Relaxed structures from a DFT study of CHCHCHC adsorbed on Si-terminated Mo3Si(110)

They can include metastable forms and reference structures, such as a clean host or a free molecule. Learned potentials proposed many of the starting structures, and made any amorphous part.

A slab (C4H3Mo48Si24), relaxed in rev-vdW-DF2 with the first 32 atoms held:
79
Lattice="11.9807 0 0 -3.9936 11.2955 0 0 0 22.5" pbc="T T F"
Si 5.99 0 6
Si 9.984 1.412 6
Si 1.997 2.824 6
Si 5.99 4.236 6
Si -1.997 5.648 6
Si 1.997 7.06 6
Si 5.99 8.472 6
Si -1.997 9.884 6
Mo 0.499 0.706 6.865
Mo 3.494 0.706 6.865
Mo -0.499 3.53 6.865
Mo 8.486 3.53 6.865
Mo 4.493 6.354 6.865
Mo 7.488 6.354 6.865
Mo 0.499 9.178 6.865
Mo 3.494 9.178 6.865
Mo 7.987 0.706 7.729
Mo 5.99 2.118 7.729
Mo 3.994 3.53 7.729
Mo 1.997 4.942 7.729
Mo 0 6.354 7.729
Mo -1.997 7.766 7.729
Mo 7.987 9.178 7.729
Mo 5.99 10.589 7.729
Mo 1.498 2.118 8.594
Mo 10.483 2.118 8.594
Mo 6.489 4.942 8.594
Mo 9.485 4.942 8.594
Mo 2.496 7.766 8.594
Mo 5.491 7.766 8.594
Mo -1.498 10.589 8.594
Mo 1.498 10.589 8.594
Si 11.973 0.003 9.412
Si 3.983 1.412 9.441
Si 7.995 2.838 9.447
Si 0.006 4.216 9.443
Si 3.993 5.634 9.428
Si 7.984 7.049 9.425
Si 0.014 8.485 9.442
Si 3.98 9.875 9.439
Mo 9.418 0.62 10.32
Mo 6.526 0.801 10.323
Mo 5.426 3.461 10.326
Mo 1.465 6.269 10.329
Mo -1.411 6.415 10.312
Mo -2.558 9.082 10.312
Mo 6.545 9.263 10.317
Mo 2.558 3.598 10.4
Mo 1.961 0.66 11.098
Mo -0.052 2.085 11.142
Mo 8.012 4.966 11.144
Mo 6.009 6.375 11.147
Mo 3.987 7.771 11.143
Mo 9.981 3.536 11.182
Mo 2.002 9.215 11.169
Mo -0.005 10.605 11.164
Mo 4.365 2.033 12.149
Mo 7.513 2.197 12.116
Mo 8.449 7.695 12.101
Mo -0.477 7.87 12.074
Mo 4.428 10.524 12.11
Mo 7.519 10.647 12.11
Mo 0.54 4.835 12.182
Mo 3.635 5.136 12.153
Si 6.017 0.111 12.713
Si 9.905 1.339 12.695
Si 1.843 2.678 12.709
Si 6.013 4.199 12.665
Si -1.91 5.716 12.702
Si 1.901 7.116 12.742
Si 6.027 8.537 12.684
Si -2.062 9.836 12.685
C 2.02 5.458 13.617
C 3.106 2.516 14.062
C 3.144 5.047 14.412
C 3.596 3.714 14.637
H 3.219 1.598 14.651
H 3.692 5.814 14.973
H 4.396 3.621 15.385

A slab (C4H3Mo48Si24), relaxed in rev-vdW-DF2 with the first 32 atoms held:
79
Lattice="11.9807 0 0 -3.9936 11.2955 0 0 0 22.5" pbc="T T F"
Si 5.99 0 6
Si 9.984 1.412 6
Si 1.997 2.824 6
Si 5.99 4.236 6
Si -1.997 5.648 6
Si 1.997 7.06 6
Si 5.99 8.472 6
Si -1.997 9.884 6
Mo 0.499 0.706 6.865
Mo 3.494 0.706 6.865
Mo -0.499 3.53 6.865
Mo 8.486 3.53 6.865
Mo 4.493 6.354 6.865
Mo 7.488 6.354 6.865
Mo 0.499 9.178 6.865
Mo 3.494 9.178 6.865
Mo 7.987 0.706 7.729
Mo 5.99 2.118 7.729
Mo 3.994 3.53 7.729
Mo 1.997 4.942 7.729
Mo 0 6.354 7.729
Mo -1.997 7.766 7.729
Mo 7.987 9.178 7.729
Mo 5.99 10.589 7.729
Mo 1.498 2.118 8.594
Mo 10.483 2.118 8.594
Mo 6.489 4.942 8.594
Mo 9.485 4.942 8.594
Mo 2.496 7.766 8.594
Mo 5.491 7.766 8.594
Mo -1.498 10.589 8.594
Mo 1.498 10.589 8.594
Si 0.006 0.017 9.44
Si 4 1.399 9.441
Si 7.994 2.823 9.442
Si -0.004 4.232 9.418
Si 4.011 5.657 9.433
Si 7.97 7.051 9.445
Si 0.008 8.485 9.42
Si 3.997 9.882 9.466
Mo 9.43 0.631 10.336
Mo 5.467 3.429 10.314
Mo 2.566 3.618 10.311
Mo 1.439 6.262 10.314
Mo -1.44 6.448 10.311
Mo -2.561 9.093 10.313
Mo 6.509 9.275 10.329
Mo 6.58 0.746 10.353
Mo 0.044 2.156 11.135
Mo 10.001 3.556 11.122
Mo 1.996 9.152 11.122
Mo -0.006 10.571 11.139
Mo 2.012 0.712 11.156
Mo 7.991 4.943 11.172
Mo 5.992 6.34 11.171
Mo 3.99 7.737 11.162
Mo 4.425 2.064 12.097
Mo 0.455 4.872 12.094
Mo 3.561 5 12.105
Mo 8.448 7.717 12.118
Mo -0.451 7.826 12.1
Mo 7.551 10.669 12.063
Mo 7.605 2.153 12.216
Mo 4.413 10.426 12.36
Si 10.103 1.453 12.669
Si 2.057 2.902 12.692
Si 5.97 4.143 12.702
Si -1.947 5.714 12.683
Si 1.954 6.975 12.679
Si 6.049 8.517 12.708
Si -2.033 9.822 12.685
Si 5.88 0.131 12.752
C 8.527 1.078 13.687
C 2.546 10.227 13.98
H 1.913 9.346 14.124
C 4.727 11.251 14.535
C 3.754 10.232 14.689
H 5.669 11.125 15.077
H 4.003 9.384 15.336
